Relaxed surfaces of FeTa35N18 (Cm)

Miller indices refer to the conventional cell with roughly a = 15.8 Å, b = 9.2 Å, c = 9.8 Å, beta = 90.1°. A slab's termination, or an adsorbate's site, needn't be the most stable one. Unless it was free, the lattice is the bulk crystal's, which may come from another functional.

A (001) slab (2 Fe, 36 N and 70 Ta atoms, net moment 1.7 μB), relaxed in r2SCAN with the first 57 atoms held:
108
Lattice="9.1475 0 0 4.556 7.9321 0 0 0 34.5701" pbc="T T F"
N 9.127 5.283 12.35
N 0.002 0.001 12.353
N 4.56 2.64 12.369
Ta 3.051 1.766 13.621
Ta 6.1 1.765 13.576
Ta 9.173 1.776 13.572
Ta 4.568 4.41 13.576
Ta 7.611 4.406 13.579
Ta 10.672 4.426 13.556
Ta 6.109 7.07 13.572
Ta 9.153 7.05 13.556
Ta 12.199 7.061 13.583
N 6.107 0.003 14.825
N 7.623 2.636 14.825
N 10.652 2.653 14.815
N 3.044 5.294 14.825
N 6.083 5.297 14.825
N 7.606 7.915 14.815
Ta 4.548 0.866 16.049
Ta 3.016 3.512 16.049
Fe 1.561 0.904 16.127
Ta 7.649 0.875 16.069
Ta 6.085 3.522 16.067
Ta 9.154 3.51 16.067
Ta 4.569 6.197 16.069
Ta 7.603 6.189 16.067
Ta 10.665 6.173 16.075
N 4.553 2.636 17.262
N 9.13 5.285 17.275
N 13.687 7.923 17.296
Ta 3.058 1.77 18.519
Ta 6.096 1.756 18.485
Ta 9.162 1.755 18.459
Ta 4.559 4.411 18.485
Ta 7.612 4.406 18.493
Ta 10.658 4.401 18.495
Ta 9.124 7.05 18.495
Ta 12.16 7.038 18.497
Ta 6.085 7.071 18.459
N 6.092 0.007 19.745
N 7.623 2.631 19.731
N 10.664 2.648 19.744
N 3.04 5.28 19.745
N 6.078 5.3 19.731
N 7.608 7.929 19.744
Ta 1.524 0.882 20.982
Ta 4.569 0.878 21.007
Ta 7.622 0.884 20.992
Ta 3.037 3.525 21.007
Ta 6.085 3.522 20.981
Ta 9.138 3.525 20.984
Ta 4.563 6.169 20.992
Ta 7.607 6.168 20.984
Ta 10.655 6.167 20.976
N 0.012 0.007 22.198
N 4.571 2.646 22.215
N 9.137 5.289 22.195
N 13.686 7.922 7.659
Ta 9.127 1.727 8.633
Ta 6.043 7.055 8.633
Ta 12.19 7.056 8.641
Ta 3.066 1.775 8.738
Ta 6.044 1.77 8.739
Ta 4.545 4.359 8.739
Ta 7.639 4.422 8.717
Ta 10.611 4.418 8.718
Ta 9.116 7 8.718
N 6.078 0.004 9.913
N 7.6 2.636 9.91
N 10.657 2.643 9.907
N 3.031 5.269 9.913
N 6.071 5.277 9.91
N 7.6 7.925 9.907
Ta 1.494 0.865 11.103
Ta 7.614 0.873 11.132
Ta 6.065 3.511 11.139
Ta 9.124 3.53 11.127
Ta 4.549 6.168 11.132
Ta 7.605 6.154 11.127
Ta 10.631 6.153 11.108
Ta 4.553 0.874 11.164
Ta 3.026 3.513 11.164
Ta 6.093 1.781 23.424
Ta 9.18 1.779 23.425
Ta 4.579 4.396 23.424
Ta 7.628 4.415 23.448
Ta 10.662 4.438 23.443
Ta 9.159 7.035 23.443
Ta 6.115 7.074 23.425
Ta 12.22 7.074 23.41
Ta 3.055 1.768 23.464
N 7.638 2.646 24.649
N 6.099 5.305 24.649
N 12.192 5.325 24.619
N 10.69 7.92 24.619
N 3.038 0.033 24.727
N 1.542 2.618 24.727
Fe 1.223 0.708 25.635
Ta 4.631 0.895 25.846
Ta 7.627 0.86 25.809
Ta 3.083 3.57 25.846
Ta 4.545 6.185 25.809
Ta 6.046 3.499 25.882
Ta 9.165 3.536 25.932
Ta 10.621 6.148 25.946
Ta 7.631 6.186 25.932
N 4.462 2.583 26.845
N 9.105 5.27 26.882

A (001) slab (2 Fe, 36 N and 70 Ta atoms, net moment 6.2 μB), relaxed in r2SCAN with the first 54 atoms held:
108
Lattice="9.1475 0 0 4.556 7.9321 0 0 0 33.4563" pbc="T T F"
N 0.002 0.001 12.387
N 4.56 2.64 12.403
N 9.127 5.283 12.384
Ta 6.1 1.765 13.61
Ta 9.173 1.776 13.606
Ta 4.568 4.41 13.61
Ta 7.611 4.406 13.613
Ta 10.672 4.426 13.59
Ta 6.109 7.07 13.606
Ta 9.153 7.05 13.59
Ta 12.199 7.061 13.617
Ta 3.051 1.766 13.655
N 10.652 2.653 14.849
N 7.606 7.915 14.849
N 6.107 0.003 14.859
N 7.623 2.636 14.859
N 3.044 5.294 14.859
N 6.083 5.297 14.859
Ta 4.548 0.866 16.083
Ta 7.649 0.875 16.103
Ta 3.016 3.512 16.083
Ta 6.085 3.522 16.101
Ta 9.154 3.51 16.101
Ta 4.569 6.197 16.103
Ta 7.603 6.189 16.101
Ta 10.665 6.173 16.109
Fe 1.561 0.904 16.161
N 4.553 2.636 17.296
N 9.13 5.285 17.309
N 13.687 7.923 17.33
Ta 6.096 1.756 18.519
Ta 9.162 1.755 18.493
Ta 4.559 4.411 18.519
Ta 7.612 4.406 18.527
Ta 10.658 4.401 18.529
Ta 9.124 7.05 18.529
Ta 12.16 7.038 18.531
Ta 6.085 7.071 18.493
Ta 3.058 1.77 18.553
N 6.092 0.007 19.779
N 7.623 2.631 19.765
N 10.664 2.648 19.778
N 3.04 5.28 19.779
N 6.078 5.3 19.765
N 7.608 7.929 19.778
Ta 1.524 0.882 21.016
Ta 4.569 0.878 21.041
Ta 7.622 0.884 21.026
Ta 3.037 3.525 21.041
Ta 6.085 3.522 21.015
Ta 9.138 3.525 21.018
Ta 4.563 6.169 21.026
Ta 7.607 6.168 21.018
Ta 10.655 6.167 21.01
N 4.549 2.633 7.711
N 9.119 5.278 7.709
N 13.683 7.92 7.708
Ta 9.131 1.709 8.705
Ta 3.065 1.774 8.713
Ta 6.04 1.775 8.709
Ta 4.548 4.354 8.709
Ta 7.635 4.42 8.712
Ta 10.613 4.422 8.709
Ta 9.12 7.001 8.709
Ta 6.03 7.066 8.705
Ta 12.203 7.064 8.716
N 6.082 0.004 9.955
N 7.604 2.633 9.951
N 10.656 2.643 9.951
N 3.032 5.272 9.955
N 6.07 5.283 9.951
N 7.599 7.923 9.951
Ta 1.495 0.865 11.141
Ta 10.631 6.154 11.141
Ta 4.555 0.875 11.183
Ta 7.613 0.874 11.169
Ta 3.028 3.514 11.183
Ta 6.066 3.511 11.159
Ta 9.125 3.529 11.159
Ta 4.55 6.167 11.169
Ta 7.605 6.156 11.159
N 0.013 0.008 22.242
N 9.137 5.289 22.24
N 4.566 2.643 22.258
Ta 3.058 1.77 23.502
Ta 6.093 1.775 23.464
Ta 9.17 1.775 23.462
Ta 4.574 4.399 23.464
Ta 7.626 4.414 23.466
Ta 10.667 4.437 23.462
Ta 9.161 7.04 23.462
Ta 6.106 7.068 23.462
Ta 12.215 7.071 23.459
N 3.043 0.01 24.733
N 6.117 0.001 24.69
N 1.524 2.634 24.733
N 7.641 2.645 24.689
N 3.047 5.304 24.69
N 6.099 5.308 24.689
Fe 1.408 0.815 25.76
Ta 4.58 0.917 25.875
Ta 7.641 0.865 25.872
Ta 3.077 3.515 25.875
Ta 6.077 3.518 25.881
Ta 9.167 3.553 25.892
Ta 10.616 6.145 25.896
Ta 4.555 6.195 25.872
Ta 7.647 6.18 25.892
